Relaxed structures: P21/c HfO2(11-1) on Fm-3m SrTe(100)

2 cells of HfO2(11-1) on 4 of SrTe(100), with [101] along [001]; the film is strained by +3.0% and −0.6% in the plane and −0.5% along its normal. The learned potential PET-MAD placed the film on the substrate, for up to three pairs of terminations. DFT then relaxed up to 6 Å on each side of the interface, with the rest of the substrate held and the rest of the film rigid, and the same atoms of each slab alone.

The interface (48 Hf, 96 O, 24 Sr and 24 Te atoms), relaxed in r2SCAN+rVV10:
192
Lattice="4.723 4.723 0 -9.446 9.446 0 0 0 50.4" pbc="T T F"
Te 0.004 0.004 6.793
Te -4.719 4.727 6.793
Te 0.004 4.727 6.793
Te -4.719 9.45 6.793
Sr -2.355 2.364 6.919
Sr -7.078 7.087 6.919
Sr -2.355 7.087 6.919
Sr -7.078 11.81 6.919
Sr -4.716 4.728 10.135
Sr 0.007 4.728 10.135
Sr -9.439 9.45 10.135
Sr -4.716 9.45 10.135
Te -2.358 2.366 10.178
Te 2.365 2.366 10.178
Te -7.081 7.089 10.178
Te -2.358 7.089 10.178
Te 0 0 13.485
Sr -2.361 2.361 13.485
Sr 2.361 2.361 13.485
Te -4.723 4.723 13.485
Te 0 4.723 13.485
Sr -7.085 7.085 13.485
Sr -2.361 7.085 13.485
Te -4.723 9.446 13.485
Sr 0 0 16.824
Te -2.362 2.362 16.824
Te 2.361 2.361 16.824
Sr -4.723 4.723 16.824
Sr 0 4.723 16.824
Te -7.085 7.085 16.824
Te -2.361 7.085 16.824
Sr -4.723 9.446 16.824
Te -4.702 4.764 20.145
Te 0.128 4.777 20.126
Sr -2.314 7.103 20.14
Te -4.822 9.288 20.145
Sr -2.479 11.699 20.089
Sr -2.3 2.496 20.167
Te 4.657 4.727 20.206
Sr -7.072 11.725 20.198
Te -2.874 11.412 23.271
Sr 0.267 5.079 23.389
Te -2.183 7.139 23.432
Sr 4.427 4.794 23.511
Sr -4.769 4.968 23.511
Te -2.215 2.858 23.593
Sr -5.067 8.898 23.554
Te -7.055 11.547 23.576
O 1.45 4.728 25.496
O -5.334 7.236 25.484
O -0.422 1.332 25.939
O -0.296 9.258 26.018
O -2.795 8.823 26.145
O -1.296 5.211 26.193
Hf -2.205 10.861 26.241
O -3.748 12.381 26.193
Hf 0.193 3.465 26.463
Hf -1.27 7.335 26.542
O -6.224 9.547 26.606
O 1.8 2.239 26.834
O 0.794 7.127 26.847
Hf -8.335 9.694 26.782
Hf -3.139 4.399 26.855
Hf -5.587 11.526 26.944
Hf 2.382 5.767 26.972
Hf -4.566 8.221 27.064
O -3.223 6.482 27.369
O 3.812 4.11 27.484
O -1.587 3.049 27.578
O -4.045 10.304 27.657
O -6.133 6.916 27.922
O 0.961 4.521 27.987
O -1.361 7.743 28.563
O -8.423 9.975 28.707
O -3.542 4.406 28.934
O -5.928 11.484 29.047
O 2.753 5.795 29.233
O -4.296 8.157 29.217
Hf -2.83 6.453 29.479
Hf -5.245 13.505 29.555
O -1.218 5.145 29.657
O -3.576 12.226 29.702
Hf -1.908 3.12 29.761
Hf -4.255 10.216 29.776
Hf -6.254 7.29 29.936
Hf 0.829 4.95 29.953
O 0.131 2.917 30.058
O -2.216 10.011 30.07
Hf -0.582 8.733 30.192
Hf -7.675 11.102 30.245
O 0.848 7.023 30.504
O -6.22 9.355 30.512
O 2.46 3.681 30.723
O -4.588 6.025 30.67
O 0.33 0.364 31.089
O -2.031 7.448 31.089
O -2.065 3.556 31.762
O -4.427 10.64 31.762
O 0.505 4.955 32.15
O -6.58 7.316 32.15
O -0.242 8.73 32.339
O -7.327 11.092 32.339
Hf 1.203 6.991 32.635
Hf -5.882 9.353 32.635
O 2.845 5.709 32.783
O -4.239 8.07 32.783
Hf 2.138 3.712 32.9
Hf -4.947 6.073 32.9
Hf 0.17 0.769 33.073
Hf -2.192 7.854 33.073
O -2.899 5.859 33.192
O -5.26 12.943 33.192
Hf -1.257 4.577 33.337
Hf -3.618 11.662 33.337
O 0.185 2.838 33.634
O -2.176 9.923 33.634
O -0.557 6.613 33.824
O -7.642 8.974 33.824
O -2.712 3.287 34.211
O -5.074 10.372 34.211
O 1.977 4.118 34.884
O -5.108 6.479 34.884
O -0.176 0.793 35.272
O -2.538 7.878 35.272
O -0.923 4.569 35.46
O -3.285 11.654 35.46
Hf 0.521 2.83 35.757
Hf -1.84 9.915 35.757
O -0.197 8.632 35.905
O -7.282 10.993 35.905
Hf -0.905 6.635 36.022
Hf -7.989 8.997 36.022
Hf -2.873 3.693 36.195
Hf -5.234 10.777 36.195
O 1.143 6.42 36.314
O -5.941 8.782 36.314
Hf 2.785 5.139 36.459
Hf -4.299 7.5 36.459
O -2.857 5.762 36.755
O -5.219 12.846 36.755
O -1.239 2.452 36.946
O -3.6 9.536 36.946
O 1.33 3.849 37.333
O -5.755 6.211 37.333
O -1.066 7.041 38.006
O -8.15 9.403 38.006
O -3.219 3.717 38.394
O -5.581 10.801 38.394
O 3.135 5.115 38.583
O -3.949 7.477 38.583
Hf -2.512 5.749 38.868
Hf -4.874 12.834 38.868
O -0.878 4.483 39.025
O -3.24 11.567 39.025
Hf -1.568 2.458 39.145
Hf -3.929 9.542 39.145
Hf 1.161 4.285 39.341
Hf -5.923 6.647 39.341
O 0.486 2.256 39.43
O -1.876 9.341 39.43
Hf -0.228 8.034 39.583
Hf -7.313 10.396 39.583
O 1.224 6.331 39.889
O -5.861 8.693 39.889
O 2.83 2.997 40.098
O -4.255 5.359 40.098
O -1.753 6.8 40.491
O -8.837 9.162 40.491
O -1.697 2.896 41.123
O -4.059 9.98 41.123
O 0.9 4.269 41.481
O -6.185 6.63 41.481
O 0.156 8.009 41.671
O -6.929 10.371 41.671
Hf 2.45 2.986 42.158
Hf -4.635 5.348 42.158
Hf 1.569 6.331 42.165
Hf -5.516 8.692 42.165
Hf -1.789 7.155 42.444
Hf -8.873 9.517 42.444
O 3.167 4.965 42.452
O -3.917 7.327 42.452
Hf -0.965 3.822 42.714
O -2.624 5.194 42.681
Hf -3.327 10.907 42.714
O -4.986 12.279 42.681
O 0.698 2.191 43.031
O -1.663 9.275 43.031
O -0.259 5.879 43.128
O -7.344 8.241 43.128
O -2.248 2.643 43.606
O -4.609 9.728 43.606

The strained slab of P21/c HfO2(11-1) alone (48 Hf and 96 O atoms), relaxed in r2SCAN+rVV10:
144
Lattice="4.723 4.723 0 -9.446 9.446 0 0 0 32" pbc="T T F"
O 1.501 4.761 6.955
O -5.583 7.122 6.955
O -0.479 1.511 7.424
O -2.841 8.595 7.424
O -1.426 5.195 7.537
O -3.787 12.28 7.537
Hf 0.219 3.571 7.843
Hf -2.143 10.655 7.843
O 1.891 2.195 7.874
O -0.47 9.279 7.874
O 0.819 7.147 8.137
Hf -1.306 7.325 8.11
O -6.266 9.508 8.137
Hf -8.39 9.687 8.11
Hf -3.19 4.405 8.398
Hf 2.418 5.774 8.389
Hf -4.667 8.135 8.389
Hf -5.552 11.489 8.398
O 3.842 4.105 8.883
O -3.243 6.467 8.883
O -1.628 3.119 9.076
O -3.99 10.203 9.076
O 0.981 4.471 9.436
O -6.104 6.833 9.436
O -1.35 7.69 10.064
O -8.434 10.052 10.064
O -3.559 4.398 10.454
O -5.92 11.483 10.454
O 2.765 5.78 10.676
O -4.319 8.141 10.676
Hf -2.867 6.443 10.972
Hf -5.228 13.527 10.972
O -1.213 5.142 11.111
O -3.574 12.226 11.111
Hf -1.889 3.103 11.21
Hf -4.25 10.187 11.21
Hf 0.832 4.936 11.408
Hf -6.252 7.297 11.408
O 0.141 2.91 11.537
O -2.221 9.994 11.537
Hf -0.582 8.729 11.679
Hf -7.667 11.091 11.679
O 0.855 7.003 11.962
O -6.23 9.364 11.962
O 2.484 3.662 12.158
O -4.601 6.023 12.158
O 0.336 0.355 12.542
O -2.025 7.44 12.542
O -2.059 3.547 13.215
O -4.42 10.632 13.215
O 0.511 4.946 13.603
O -6.574 7.308 13.603
O -0.236 8.722 13.791
O -7.321 11.083 13.791
Hf 1.209 6.983 14.088
Hf -5.876 9.344 14.088
O 2.851 5.7 14.236
O -4.233 8.062 14.236
Hf 2.144 3.703 14.353
Hf -4.941 6.065 14.353
Hf 0.176 0.761 14.526
Hf -2.186 7.846 14.526
O -2.893 5.85 14.644
O -5.254 12.935 14.644
Hf -1.25 4.569 14.79
Hf -3.612 11.653 14.79
O 0.191 2.83 15.086
O -2.17 9.914 15.086
O -0.551 6.604 15.277
O -7.636 8.966 15.277
O -2.706 3.279 15.664
O -5.068 10.363 15.664
O 1.983 4.109 16.337
O -5.102 6.471 16.337
O -0.17 0.785 16.724
O -2.532 7.869 16.724
O -0.917 4.561 16.913
O -3.279 11.645 16.913
Hf 0.528 2.822 17.209
Hf -1.834 9.906 17.209
O -0.191 8.623 17.358
O -7.276 10.985 17.358
Hf -0.899 6.627 17.475
Hf -7.983 8.988 17.475
Hf -2.867 3.684 17.648
Hf -5.228 10.769 17.648
O 1.149 6.412 17.766
O -5.935 8.773 17.766
Hf 2.791 5.13 17.912
Hf -4.293 7.492 17.912
O -2.851 5.753 18.208
O -5.213 12.838 18.208
O -1.232 2.443 18.398
O -3.594 9.528 18.398
O 1.336 3.841 18.785
O -5.749 6.202 18.785
O -1.06 7.033 19.459
O -8.144 9.394 19.459
O -3.213 3.708 19.846
O -5.574 10.793 19.846
O 3.142 5.107 20.036
O -3.943 7.468 20.036
Hf -2.506 5.741 20.321
Hf -4.868 12.825 20.321
O -0.872 4.474 20.478
O -3.234 11.559 20.478
Hf -1.562 2.449 20.598
Hf -3.923 9.534 20.598
Hf 1.168 4.277 20.794
Hf -5.917 6.638 20.794
O 0.492 2.248 20.883
O -1.87 9.332 20.883
Hf -0.222 8.026 21.036
Hf -7.307 10.387 21.036
O 1.23 6.323 21.341
O -5.855 8.684 21.341
O 2.836 2.989 21.551
O -4.249 5.35 21.551
O -1.747 6.792 21.943
O -8.831 9.153 21.943
O -1.691 2.887 22.576
O -4.053 9.972 22.576
O 0.906 4.26 22.934
O -6.178 6.622 22.934
O 0.162 8.001 23.123
O -6.923 10.362 23.123
Hf 2.456 2.978 23.611
Hf -4.629 5.339 23.611
Hf 1.575 6.322 23.618
Hf -5.51 8.684 23.618
O 3.173 4.957 23.904
Hf -1.782 7.147 23.897
O -3.911 7.318 23.904
Hf -8.867 9.508 23.897
O -2.618 5.186 24.134
O -4.98 12.27 24.134
Hf -0.959 3.814 24.167
Hf -3.321 10.898 24.167
O 0.704 2.182 24.484
O -1.657 9.267 24.484
O -0.253 5.87 24.581
O -7.338 8.232 24.581
O -2.242 2.635 25.059
O -4.603 9.719 25.059
